Relaxed structures: Cmcm ZrSi2(010) on Pm-3m ScRh3(100)

9 cells of ZrSi2(010) on 8 of ScRh3(100), with [100] along [011]; the film is strained by +0.1% and −0.4% in the plane and +0.3% along its normal. The learned potential PET-MAD placed the film on the substrate, for up to three pairs of terminations. DFT then relaxed up to 6 Å on each side of the interface, with the rest of the substrate held and the rest of the film rigid, and the same atoms of each slab alone.

The interface (72 Rh, 24 Sc, 72 Si and 36 Zr atoms), relaxed in r2SCAN+rVV10:
204
Lattice="7.7817 7.7817 0 -7.7817 7.7817 0 0 0 38.4" pbc="T T F"
Rh -1.944 1.946 7.196
Rh 1.947 1.946 7.196
Sc -3.888 3.891 7.17
Sc 0.003 3.891 7.17
Rh -5.835 5.836 7.196
Rh -1.944 5.836 7.196
Rh 1.947 5.836 7.196
Rh 5.838 5.836 7.196
Sc -7.779 7.782 7.17
Sc -3.888 7.782 7.17
Sc 0.003 7.782 7.17
Sc 3.893 7.782 7.17
Rh -1.944 9.727 7.196
Rh 1.947 9.727 7.196
Sc -3.888 11.673 7.17
Sc 0.003 11.673 7.17
Rh 0 1.946 9.08
Rh -1.945 3.89 9.079
Rh 1.946 3.89 9.079
Rh -3.891 5.837 9.08
Rh 0 5.837 9.08
Rh 3.891 5.837 9.08
Rh -5.836 7.781 9.079
Rh -1.945 7.781 9.079
Rh 1.946 7.781 9.079
Rh 5.837 7.781 9.079
Rh -3.891 9.728 9.08
Rh 0 9.728 9.08
Rh 3.891 9.728 9.08
Rh -1.945 11.672 9.079
Rh 1.946 11.672 9.079
Rh 0 13.619 9.08
Sc -0.002 0.003 11.024
Rh -1.946 1.947 11.007
Rh 1.945 1.947 11.007
Sc -3.893 3.894 11.024
Sc -0.002 3.894 11.024
Sc 3.889 3.894 11.024
Rh -5.837 5.838 11.007
Rh -1.946 5.838 11.007
Rh 1.944 5.838 11.007
Rh 5.835 5.838 11.007
Sc -3.893 7.784 11.024
Sc -0.002 7.784 11.024
Sc 3.889 7.784 11.024
Rh -1.946 9.729 11.007
Rh 1.944 9.729 11.007
Sc -0.002 11.675 11.024
Rh 0.018 1.888 12.948
Rh 1.944 3.864 12.906
Rh -0.018 5.833 12.942
Rh 3.906 5.834 12.941
Rh 1.945 7.799 12.909
Rh -3.911 9.671 12.946
Rh 0.017 9.772 12.946
Rh 3.87 9.773 12.948
Rh -1.93 3.89 12.955
Rh -3.874 5.833 12.964
Rh -5.838 7.735 12.97
Rh -1.929 7.774 12.959
Rh 5.819 7.772 12.96
Rh -1.966 11.669 12.955
Rh 1.944 11.712 12.967
Rh -0.018 13.615 12.964
Sc 0.11 3.793 14.814
Sc 3.776 3.792 14.813
Rh 1.945 5.826 14.806
Sc 0.112 7.863 14.821
Sc 3.778 7.864 14.825
Rh -1.949 9.717 14.809
Rh 5.837 9.718 14.807
Sc -3.883 4.025 14.941
Rh -1.857 5.821 14.933
Rh 5.746 5.822 14.931
Rh -5.838 9.592 14.917
Rh 1.944 9.839 14.915
Sc -0.012 11.807 14.939
Sc -3.879 7.623 14.951
Sc -0.014 15.405 14.952
Rh 1.944 13.606 15.115
Rh -0.107 1.79 16.676
Rh 0.195 5.826 16.656
Rh 3.696 5.824 16.656
Rh -3.784 9.572 16.676
Rh -0.116 9.858 16.67
Rh 4 9.859 16.674
Rh -1.684 3.863 16.859
Rh -1.684 7.779 16.864
Rh 5.578 7.782 16.857
Rh -2.216 11.644 16.859
Rh -5.838 7.905 17.206
Rh 1.941 11.508 17.191
Rh 1.945 3.576 17.261
Rh -3.61 5.814 17.303
Rh 1.942 8.076 17.303
Rh -0.288 13.59 17.302
Si -1.944 9.702 18.39
Si 5.829 9.702 18.38
Si 0.252 4.48 18.554
Si 3.63 4.487 18.562
Si 0.261 7.112 18.586
Si 3.613 7.109 18.588
Si 0.73 1.793 18.792
Si -4.636 9.576 18.788
Si 0.733 9.81 18.785
Si 3.155 9.808 18.788
Si -2.184 4.588 18.946
Si -2.178 7.021 18.945
Si 6.055 7.014 18.936
Si -4.617 7.059 19.013
Si 0.719 12.329 19.006
Si 3.165 12.328 19.004
Si -1.717 12.364 18.952
Si 0.713 14.843 19.011
Zr 1.939 3.212 20.82
Zr 1.942 8.372 20.817
Zr -0.665 5.795 20.907
Zr 4.544 5.795 20.907
Zr -3.265 8.418 20.98
Zr 7.134 8.419 20.97
Zr 4.526 10.95 20.964
Zr -0.635 10.95 20.971
Zr 1.94 13.576 21.124
Si -0.641 3.219 21.72
Si 1.938 5.791 21.677
Si -0.647 8.371 21.726
Si 4.522 8.367 21.721
Si 1.935 10.941 21.748
Si -3.254 10.997 21.726
Si -3.235 5.796 21.75
Si -5.837 8.426 21.751
Si -0.667 13.571 21.75
Si 0.644 1.903 23.272
Si -1.95 4.497 23.272
Si 3.237 4.497 23.272
Si -4.544 7.091 23.272
Si 0.644 7.091 23.272
Si 5.832 7.091 23.272
Si -1.95 9.684 23.272
Si 3.238 9.684 23.272
Si 0.644 12.278 23.272
Zr 0.643 4.497 24.076
Zr -1.951 7.091 24.076
Zr 3.237 7.091 24.076
Zr -4.545 9.684 24.076
Zr 0.643 9.684 24.076
Zr 5.83 9.684 24.076
Zr -1.951 12.278 24.076
Zr 3.237 12.278 24.076
Zr 0.643 14.872 24.076
Si -0.652 3.199 26.217
Si 1.939 3.198 26.217
Si -3.246 5.793 26.217
Si -0.655 5.792 26.217
Si 1.942 5.793 26.217
Si 4.533 5.792 26.217
Si -5.84 8.386 26.217
Si -3.249 8.386 26.217
Si -0.652 8.386 26.217
Si 1.939 8.386 26.217
Si 4.536 8.386 26.217
Si 7.127 8.386 26.217
Si -3.246 10.98 26.217
Si -0.655 10.979 26.217
Si 1.942 10.98 26.217
Si 4.533 10.979 26.217
Si -0.652 13.574 26.217
Si 1.939 13.573 26.217
Zr 0.64 1.902 28.331
Zr -1.954 4.496 28.331
Zr 3.234 4.496 28.331
Zr -4.548 7.09 28.331
Zr 0.64 7.09 28.331
Zr 5.828 7.09 28.331
Zr -1.954 9.684 28.331
Zr 3.234 9.684 28.331
Zr 0.64 12.277 28.331
Si 0.642 4.494 29.238
Si -1.952 7.088 29.238
Si 3.236 7.088 29.238
Si -4.546 9.682 29.238
Si 0.642 9.682 29.238
Si 5.83 9.682 29.238
Si -1.952 12.276 29.238
Si 3.236 12.276 29.238
Si 0.642 14.87 29.238
Si 1.934 3.198 30.922
Si -0.66 5.792 30.922
Si 4.528 5.792 30.922
Si -3.254 8.386 30.922
Si 1.934 8.386 30.922
Si 7.122 8.386 30.922
Si -0.66 10.98 30.922
Si 4.528 10.98 30.922
Si 1.934 13.574 30.922
Zr -0.659 3.199 31.268
Zr -3.253 5.793 31.268
Zr 1.935 5.793 31.268
Zr -5.847 8.386 31.268
Zr -0.659 8.386 31.268
Zr 4.529 8.386 31.268
Zr -3.253 10.98 31.268
Zr 1.935 10.98 31.268
Zr -0.659 13.574 31.268

The strained slab of Cmcm ZrSi2(010) alone (72 Si and 36 Zr atoms), relaxed in r2SCAN+rVV10:
108
Lattice="7.7817 7.7817 0 -7.7817 7.7817 0 0 0 25.6" pbc="T T F"
Si 0.641 1.839 6.539
Si -1.952 4.433 6.539
Si 0.641 4.433 6.535
Si 3.235 4.433 6.539
Si -4.546 7.027 6.539
Si -1.952 7.026 6.535
Si 0.641 7.027 6.539
Si 3.235 7.026 6.535
Si 5.829 7.027 6.539
Si -4.546 9.62 6.535
Si -1.953 9.621 6.539
Si 0.641 9.62 6.535
Si 3.235 9.621 6.539
Si 5.829 9.62 6.535
Si -1.953 12.214 6.535
Si 0.641 12.215 6.539
Si 3.235 12.214 6.535
Si 0.641 14.808 6.535
Zr 1.939 3.136 8.776
Zr -0.655 5.73 8.776
Zr 4.532 5.73 8.776
Zr -3.249 8.323 8.776
Zr 1.939 8.323 8.776
Zr 7.126 8.323 8.776
Zr -0.655 10.918 8.776
Zr 4.532 10.918 8.776
Zr 1.939 13.511 8.776
Si -0.656 3.136 9.459
Si -3.25 5.73 9.459
Si 1.938 5.73 9.459
Si -5.844 8.324 9.459
Si -0.656 8.324 9.459
Si 4.532 8.324 9.459
Si -3.25 10.918 9.459
Si 1.938 10.918 9.459
Si -0.656 13.512 9.459
Si 0.642 1.839 11.042
Si -1.952 4.433 11.042
Si 3.236 4.433 11.042
Si -4.546 7.027 11.042
Si 0.642 7.027 11.042
Si 5.83 7.027 11.042
Si -1.952 9.62 11.042
Si 3.236 9.62 11.042
Si 0.642 12.214 11.042
Zr 0.641 4.433 11.846
Zr -1.953 7.027 11.846
Zr 3.235 7.026 11.846
Zr -4.547 9.62 11.846
Zr 0.641 9.62 11.846
Zr 5.829 9.62 11.846
Zr -1.953 12.214 11.846
Zr 3.235 12.214 11.846
Zr 0.641 14.808 11.846
Si -0.654 3.135 13.987
Si 1.938 3.134 13.987
Si -3.248 5.729 13.987
Si -0.656 5.728 13.987
Si 1.94 5.729 13.987
Si 4.532 5.728 13.987
Si -5.842 8.322 13.987
Si -3.25 8.321 13.987
Si -0.654 8.322 13.987
Si 1.938 8.321 13.987
Si 4.534 8.322 13.987
Si 7.126 8.321 13.987
Si -3.248 10.916 13.987
Si -0.656 10.915 13.987
Si 1.94 10.916 13.987
Si 4.532 10.915 13.987
Si -0.654 13.51 13.987
Si 1.938 13.509 13.987
Zr 0.639 1.838 16.101
Zr -1.955 4.432 16.101
Zr 3.233 4.432 16.101
Zr -4.549 7.026 16.101
Zr 0.639 7.026 16.101
Zr 5.827 7.026 16.101
Zr -1.955 9.62 16.101
Zr 3.233 9.62 16.101
Zr 0.639 12.213 16.101
Si 0.641 4.43 17.009
Si -1.953 7.024 17.009
Si 3.234 7.024 17.009
Si -4.547 9.618 17.009
Si 0.641 9.618 17.009
Si 5.828 9.618 17.009
Si -1.953 12.212 17.009
Si 3.234 12.212 17.009
Si 0.641 14.806 17.009
Si 1.933 3.134 18.692
Si -0.661 5.728 18.692
Si 4.527 5.728 18.692
Si -3.255 8.322 18.692
Si 1.933 8.322 18.692
Si 7.121 8.322 18.692
Si -0.661 10.916 18.692
Si 4.527 10.916 18.692
Si 1.933 13.51 18.692
Zr -0.66 3.135 19.038
Zr -3.254 5.728 19.038
Zr 1.934 5.728 19.038
Zr -5.848 8.322 19.038
Zr -0.66 8.322 19.038
Zr 4.528 8.322 19.038
Zr -3.254 10.916 19.038
Zr 1.934 10.916 19.038
Zr -0.66 13.51 19.038

The interface (72 Rh, 24 Sc, 72 Si and 36 Zr atoms), relaxed in r2SCAN+rVV10:
204
Lattice="7.7817 7.7817 0 -7.7817 7.7817 0 0 0 38.4" pbc="T T F"
Rh -1.944 1.946 6.898
Rh 1.947 1.946 6.898
Sc -3.888 3.891 6.872
Sc 0.003 3.891 6.872
Rh -5.835 5.836 6.898
Rh -1.944 5.836 6.898
Rh 1.947 5.836 6.898
Rh 5.838 5.836 6.898
Sc -7.779 7.782 6.872
Sc -3.888 7.782 6.872
Sc 0.003 7.782 6.872
Sc 3.893 7.782 6.872
Rh -1.944 9.727 6.898
Rh 1.947 9.727 6.898
Sc -3.888 11.673 6.872
Sc 0.003 11.673 6.872
Rh 0 1.946 8.782
Rh -1.945 3.89 8.781
Rh 1.946 3.89 8.781
Rh -3.891 5.837 8.782
Rh 0 5.837 8.782
Rh 3.891 5.837 8.782
Rh -5.836 7.781 8.781
Rh -1.945 7.781 8.781
Rh 1.946 7.781 8.781
Rh 5.837 7.781 8.781
Rh -3.891 9.728 8.782
Rh 0 9.728 8.782
Rh 3.891 9.728 8.782
Rh -1.945 11.672 8.781
Rh 1.946 11.672 8.781
Rh 0 13.619 8.782
Sc -0.002 0.003 10.726
Rh -1.946 1.947 10.709
Rh 1.945 1.947 10.709
Sc -3.893 3.894 10.726
Sc -0.002 3.894 10.726
Sc 3.889 3.894 10.726
Rh -5.837 5.838 10.709
Rh -1.946 5.838 10.709
Rh 1.944 5.838 10.709
Rh 5.835 5.838 10.709
Sc -3.893 7.784 10.726
Sc -0.002 7.784 10.726
Sc 3.889 7.784 10.726
Rh -1.946 9.729 10.709
Rh 1.944 9.729 10.709
Sc -0.002 11.675 10.726
Rh 3.89 5.776 12.602
Rh 1.883 7.783 12.601
Rh 5.897 7.783 12.601
Rh 3.89 9.79 12.601
Rh 0.01 1.978 12.671
Rh -1.916 3.903 12.671
Rh 1.914 3.881 12.671
Rh -3.892 5.83 12.668
Rh -0.012 5.807 12.671
Rh -5.845 7.783 12.668
Rh -1.938 7.783 12.668
Rh -3.892 9.737 12.668
Rh -0.011 9.759 12.67
Rh -1.916 11.664 12.671
Rh 1.914 11.684 12.67
Rh 0.009 13.589 12.671
Sc 3.89 7.783 14.172
Rh -1.903 1.99 14.583
Sc -3.891 3.918 14.563
Rh 1.901 5.794 14.583
Sc -7.757 7.784 14.563
Sc -3.892 7.783 14.562
Sc -0.027 7.782 14.563
Rh 1.901 9.771 14.582
Sc -3.893 11.648 14.564
Rh -1.903 13.576 14.583
Rh 1.893 1.999 14.675
Sc -0.001 3.892 14.716
Rh -1.894 5.785 14.675
Rh -1.895 9.78 14.674
Sc -0.001 11.674 14.714
Rh 1.892 13.567 14.673
Rh 3.89 6.01 16.26
Rh 2.116 7.783 16.259
Rh 5.663 7.783 16.259
Rh 3.889 9.556 16.258
Rh -3.892 5.837 16.544
Rh -5.837 7.782 16.545
Rh -1.947 7.783 16.545
Rh -3.891 9.727 16.546
Rh -0.228 1.802 16.815
Rh -2.091 3.663 16.816
Rh 2.088 4.118 16.814
Rh 0.227 5.981 16.816
Rh 0.225 9.585 16.814
Rh 2.087 11.446 16.815
Rh -2.089 11.899 16.813
Rh -0.227 13.762 16.814
Si 1.798 2.092 17.737
Si -1.801 5.691 17.734
Si -1.8 9.873 17.739
Si 1.799 13.473 17.736
Si -3.892 7.781 17.939
Si 3.893 5.006 18.255
Si 1.117 7.784 18.256
Si 6.664 7.778 18.256
Si 3.887 10.554 18.256
Zr 3.89 7.78 19.038
Zr -1.293 2.597 19.232
Zr 1.291 5.181 19.232
Zr 1.279 10.391 19.229
Zr -1.28 12.951 19.229
Zr -3.891 5.203 19.37
Zr -6.469 7.781 19.371
Zr -1.314 7.78 19.371
Zr -3.892 10.358 19.371
Si 2.6 6.49 21.348
Si 5.18 9.07 21.348
Si -0.012 1.312 21.41
Si -2.578 3.878 21.409
Si -0.001 3.889 21.355
Si 2.577 3.901 21.409
Si -5.182 6.49 21.45
Si -2.601 6.49 21.444
Si 0.011 6.467 21.409
Si 5.18 6.49 21.355
Si -5.182 9.07 21.445
Si 0.011 9.093 21.399
Si 2.6 9.07 21.355
Si -2.578 11.683 21.399
Si -0.001 11.671 21.373
Si 2.577 11.659 21.399
Si -0.012 14.248 21.399
Si -2.602 9.07 21.45
Zr 1.296 2.592 23.565
Zr -1.298 5.186 23.565
Zr 3.89 5.186 23.565
Zr -3.892 7.78 23.565
Zr 1.296 7.78 23.565
Zr 6.484 7.78 23.565
Zr -1.298 10.374 23.565
Zr 3.89 10.374 23.565
Zr 1.296 12.968 23.565
Si -1.296 2.591 24.368
Si -3.89 5.185 24.368
Si 1.298 5.185 24.368
Si -6.484 7.779 24.368
Si -1.296 7.779 24.368
Si 3.892 7.779 24.368
Si -3.89 10.373 24.368
Si 1.298 10.373 24.368
Si -1.296 12.967 24.368
Si 0.002 1.297 25.906
Si -2.592 3.891 25.906
Si 2.596 3.891 25.906
Si -5.186 6.485 25.906
Si 0.002 6.485 25.906
Si 5.19 6.485 25.906
Si -2.592 9.079 25.906
Si 2.596 9.079 25.906
Si 0.002 11.673 25.906
Zr 0.001 3.891 26.71
Zr -2.593 6.485 26.71
Zr 2.595 6.485 26.71
Zr -5.187 9.079 26.71
Zr 0.001 9.079 26.71
Zr 5.189 9.079 26.71
Zr -2.593 11.673 26.71
Zr 2.595 11.673 26.71
Zr 0.001 14.267 26.71
Si -1.295 2.598 28.86
Si 1.299 2.595 28.86
Si -3.889 5.191 28.86
Si -1.294 5.189 28.86
Si 1.299 5.191 28.86
Si 3.893 5.189 28.86
Si -6.483 7.785 28.86
Si -3.888 7.782 28.86
Si -1.295 7.785 28.86
Si 1.299 7.783 28.86
Si 3.893 7.785 28.86
Si 6.487 7.782 28.86
Si -3.889 10.379 28.86
Si -1.295 10.376 28.86
Si 1.299 10.379 28.86
Si 3.893 10.376 28.86
Si -1.295 12.973 28.86
Si 1.299 12.97 28.86
Zr -0.003 1.297 30.976
Zr -2.597 3.891 30.976
Zr 2.591 3.891 30.976
Zr -5.191 6.484 30.976
Zr -0.003 6.484 30.976
Zr 5.185 6.484 30.976
Zr -2.597 9.078 30.976
Zr 2.591 9.078 30.976
Zr -0.003 11.672 30.976
Si -0.004 3.89 31.574
Si -2.598 6.484 31.574
Si 2.59 6.484 31.574
Si -5.191 9.078 31.574
Si -0.004 9.078 31.574
Si 5.184 9.078 31.574
Si -2.598 11.672 31.574
Si 2.59 11.672 31.574
Si -0.004 14.266 31.574

The strained slab of Cmcm ZrSi2(010) alone (72 Si and 36 Zr atoms), relaxed in r2SCAN+rVV10:
108
Lattice="7.7817 7.7817 0 -7.7817 7.7817 0 0 0 25.92" pbc="T T F"
Si 1.298 2.588 6.539
Si -1.295 5.182 6.539
Si 3.892 5.182 6.539
Si -3.889 7.776 6.539
Si 1.299 7.776 6.539
Si 6.486 7.776 6.539
Si -1.295 10.37 6.539
Si 3.892 10.37 6.539
Si 1.298 12.964 6.539
Zr -1.295 2.588 7.117
Zr -3.889 5.182 7.117
Zr 1.299 5.182 7.117
Zr -6.483 7.776 7.117
Zr -1.295 7.776 7.117
Zr 3.893 7.776 7.117
Zr -3.889 10.37 7.117
Zr 1.299 10.37 7.117
Zr -1.295 12.964 7.117
Si 0.001 1.291 9.247
Si -2.593 3.885 9.247
Si 0.001 3.886 9.24
Si 2.595 3.885 9.247
Si -5.187 6.479 9.247
Si -2.593 6.48 9.24
Si 0.001 6.479 9.247
Si 2.595 6.48 9.24
Si 5.188 6.479 9.247
Si -5.187 9.074 9.24
Si -2.593 9.072 9.247
Si 0.001 9.074 9.24
Si 2.595 9.072 9.247
Si 5.189 9.074 9.24
Si -2.593 11.668 9.24
Si 0.001 11.666 9.247
Si 2.595 11.668 9.24
Si 0.001 14.262 9.24
Zr 1.296 2.588 11.387
Zr -1.298 5.182 11.387
Zr 3.89 5.182 11.387
Zr -3.892 7.776 11.387
Zr 1.296 7.776 11.387
Zr 6.484 7.776 11.387
Zr -1.298 10.37 11.387
Zr 3.89 10.37 11.387
Zr 1.296 12.964 11.387
Si -1.297 2.587 12.191
Si -3.891 5.181 12.191
Si 1.297 5.181 12.191
Si -6.484 7.775 12.191
Si -1.297 7.775 12.191
Si 3.891 7.775 12.191
Si -3.89 10.369 12.191
Si 1.297 10.369 12.191
Si -1.297 12.963 12.191
Si 0.002 1.293 13.729
Si -2.592 3.887 13.729
Si 2.596 3.887 13.729
Si -5.186 6.481 13.729
Si 0.002 6.481 13.729
Si 5.19 6.481 13.729
Si -2.592 9.075 13.729
Si 2.596 9.075 13.729
Si 0.002 11.669 13.729
Zr 0.001 3.887 14.533
Zr -2.593 6.481 14.533
Zr 2.595 6.481 14.533
Zr -5.187 9.075 14.533
Zr 0.001 9.075 14.533
Zr 5.189 9.075 14.533
Zr -2.593 11.669 14.533
Zr 2.595 11.669 14.533
Zr 0.001 14.263 14.533
Si -1.296 2.593 16.683
Si 1.299 2.591 16.682
Si -3.89 5.187 16.683
Si -1.295 5.184 16.682
Si 1.298 5.187 16.683
Si 3.893 5.184 16.682
Si -6.484 7.781 16.683
Si -3.889 7.778 16.682
Si -1.296 7.781 16.683
Si 1.299 7.778 16.682
Si 3.892 7.781 16.683
Si 6.487 7.778 16.682
Si -3.89 10.375 16.683
Si -1.295 10.372 16.682
Si 1.298 10.375 16.683
Si 3.893 10.372 16.682
Si -1.296 12.969 16.683
Si 1.299 12.966 16.682
Zr -0.003 1.292 18.799
Zr -2.597 3.886 18.799
Zr 2.591 3.886 18.799
Zr -5.191 6.48 18.799
Zr -0.003 6.48 18.799
Zr 5.185 6.48 18.799
Zr -2.597 9.074 18.799
Zr 2.591 9.074 18.799
Zr -0.003 11.668 18.799
Si -0.004 3.886 19.396
Si -2.598 6.48 19.396
Si 2.59 6.48 19.396
Si -5.192 9.074 19.396
Si -0.004 9.074 19.396
Si 5.184 9.074 19.396
Si -2.598 11.668 19.396
Si 2.59 11.668 19.396
Si -0.004 14.261 19.396

The interface (72 Rh, 24 Sc, 72 Si and 36 Zr atoms), relaxed in r2SCAN+rVV10:
204
Lattice="7.7817 7.7817 0 -7.7817 7.7817 0 0 0 38.4" pbc="T T F"
Rh -1.944 1.946 7.104
Rh 1.947 1.946 7.104
Sc -3.888 3.891 7.078
Sc 0.003 3.891 7.078
Rh -5.835 5.836 7.104
Rh -1.944 5.836 7.104
Rh 1.947 5.836 7.104
Rh 5.838 5.836 7.104
Sc -7.779 7.782 7.078
Sc -3.888 7.782 7.078
Sc 0.003 7.782 7.078
Sc 3.893 7.782 7.078
Rh -1.944 9.727 7.104
Rh 1.947 9.727 7.104
Sc -3.888 11.673 7.078
Sc 0.003 11.673 7.078
Rh 0 1.946 8.988
Rh -1.945 3.89 8.987
Rh 1.946 3.89 8.987
Rh -3.891 5.837 8.988
Rh 0 5.837 8.988
Rh 3.891 5.837 8.988
Rh -5.836 7.781 8.987
Rh -1.945 7.781 8.987
Rh 1.946 7.781 8.987
Rh 5.837 7.781 8.987
Rh -3.891 9.728 8.988
Rh 0 9.728 8.988
Rh 3.891 9.728 8.988
Rh -1.945 11.672 8.987
Rh 1.946 11.672 8.987
Rh 0 13.619 8.988
Sc -0.002 0.003 10.932
Rh -1.946 1.947 10.915
Rh 1.945 1.947 10.915
Sc -3.893 3.894 10.932
Sc -0.002 3.894 10.932
Sc 3.889 3.894 10.932
Rh -5.837 5.838 10.915
Rh -1.946 5.838 10.915
Rh 1.944 5.838 10.915
Rh 5.835 5.838 10.915
Sc -3.893 7.784 10.932
Sc -0.002 7.784 10.932
Sc 3.889 7.784 10.932
Rh -1.946 9.729 10.915
Rh 1.944 9.729 10.915
Sc -0.002 11.675 10.932
Rh -3.94 5.846 12.849
Rh 0 5.771 12.81
Rh -2.012 7.783 12.809
Rh 2.011 7.782 12.81
Rh -0.001 9.794 12.809
Rh 1.937 11.722 12.849
Rh 0 1.896 12.944
Rh -1.938 3.842 12.85
Rh 1.939 3.84 12.859
Rh 3.942 5.843 12.859
Rh -5.888 7.785 12.943
Rh 5.886 7.782 12.944
Rh -3.943 9.724 12.858
Rh 3.94 9.721 12.85
Rh -1.942 11.725 12.858
Rh -0.002 13.671 12.943
Sc -0.001 7.782 14.434
Rh 1.981 5.801 14.646
Rh -1.981 9.763 14.646
Rh 1.98 9.761 14.65
Sc -3.891 3.891 14.73
Rh -1.98 5.801 14.651
Sc 0.002 3.751 14.793
Sc 3.89 3.891 14.766
Sc -4.03 7.788 14.788
Sc 4.031 7.78 14.793
Sc -0.006 11.812 14.787
Rh -1.946 1.945 15.012
Rh 1.948 1.949 15.018
Rh -5.842 5.842 15
Rh 5.833 5.834 15.018
Sc -0.003 0.003 15.116
Rh -0.002 5.921 16.369
Rh -1.861 7.778 16.367
Rh 1.861 7.784 16.369
Rh 0.004 9.642 16.367
Rh -1.948 4.074 16.782
Rh 1.931 4.078 16.818
Rh -3.73 5.836 16.765
Rh 3.701 5.849 16.818
Rh -3.701 9.713 16.817
Rh 3.707 9.731 16.782
Rh -1.93 11.483 16.816
Rh 1.944 11.512 16.763
Rh -0.012 2.15 17.239
Rh -5.632 7.772 17.237
Rh 5.63 7.792 17.239
Rh 0.008 13.413 17.236
Si 0 7.781 17.921
Zr -0.019 4.973 18.685
Zr -2.807 7.755 18.682
Zr 2.806 7.801 18.686
Zr 0.027 10.586 18.683
Zr -5.326 10.233 18.766
Zr 5.305 10.255 18.776
Zr -2.453 13.106 18.765
Zr 2.483 13.077 18.782
Zr 0.002 15.56 18.825
Si 2.629 5.152 19.188
Si -2.624 10.405 19.184
Si -2.629 5.144 19.253
Si 2.636 10.409 19.265
Si 0.002 2.518 19.681
Si -5.258 7.777 19.679
Si 5.261 7.777 19.681
Si 0.002 13.038 19.679
Si 1.239 6.541 20.621
Si -1.233 9.012 20.614
Si -3.888 11.668 20.809
Si -1.335 3.929 20.989
Si -3.847 6.44 20.989
Si 3.852 9.113 20.993
Si 1.338 11.627 20.993
Si -6.475 9.081 21.198
Si -1.302 14.255 21.198
Zr 1.314 3.939 21.795
Zr -1.285 6.491 21.777
Zr 3.841 6.464 21.795
Zr -3.835 9.089 21.794
Zr 1.289 9.064 21.777
Zr -1.31 11.615 21.794
Zr 3.893 11.668 21.817
Zr 6.472 9.089 21.867
Zr 1.314 14.247 21.867
Si 0.004 2.589 23.948
Si -2.59 5.183 23.948
Si 0.001 5.182 23.948
Si 2.598 5.183 23.948
Si -5.184 7.777 23.948
Si -2.592 7.776 23.948
Si 0.004 7.777 23.948
Si 2.595 7.776 23.948
Si 5.192 7.777 23.948
Si -5.186 10.37 23.948
Si -2.59 10.371 23.948
Si 0.001 10.37 23.948
Si 2.598 10.371 23.948
Si 5.189 10.37 23.948
Si -2.592 12.964 23.948
Si 0.004 12.965 23.948
Si 2.595 12.964 23.948
Si 0.001 15.558 23.948
Zr -1.297 3.885 26.089
Zr -3.891 6.479 26.089
Zr 1.297 6.479 26.089
Zr -6.485 9.073 26.089
Zr -1.297 9.073 26.089
Zr 3.891 9.073 26.089
Zr -3.891 11.667 26.089
Zr 1.297 11.667 26.089
Zr -1.297 14.261 26.089
Si 1.298 3.884 26.892
Si -1.296 6.478 26.892
Si 3.892 6.478 26.892
Si -3.89 9.072 26.892
Si 1.298 9.072 26.892
Si 6.486 9.072 26.892
Si -1.296 11.666 26.892
Si 3.892 11.666 26.892
Si 1.298 14.26 26.892
Si 0.003 5.182 28.447
Si -2.591 7.776 28.447
Si 2.597 7.776 28.447
Si -5.185 10.37 28.447
Si 0.003 10.37 28.447
Si 5.191 10.37 28.447
Si -2.591 12.963 28.447
Si 2.597 12.963 28.447
Si 0.003 15.557 28.447
Zr 0.002 2.587 29.194
Zr -2.592 5.181 29.194
Zr 2.596 5.181 29.194
Zr -5.186 7.775 29.194
Zr 0.002 7.775 29.194
Zr 5.19 7.775 29.194
Zr -2.592 10.369 29.194
Zr 2.596 10.369 29.194
Zr 0.002 12.963 29.194
Si -1.295 3.889 31.37
Si 1.305 3.879 31.368
Si -3.889 6.483 31.37
Si -1.289 6.473 31.368
Si 1.299 6.483 31.37
Si 3.899 6.473 31.368
Si -6.483 9.077 31.37
Si -3.883 9.067 31.368
Si -1.295 9.077 31.37
Si 1.305 9.067 31.368
Si 3.893 9.077 31.37
Si 6.493 9.067 31.368
Si -3.889 11.671 31.37
Si -1.289 11.661 31.368
Si 1.299 11.671 31.37
Si 3.899 11.661 31.368
Si -1.295 14.265 31.37
Si 1.305 14.255 31.368
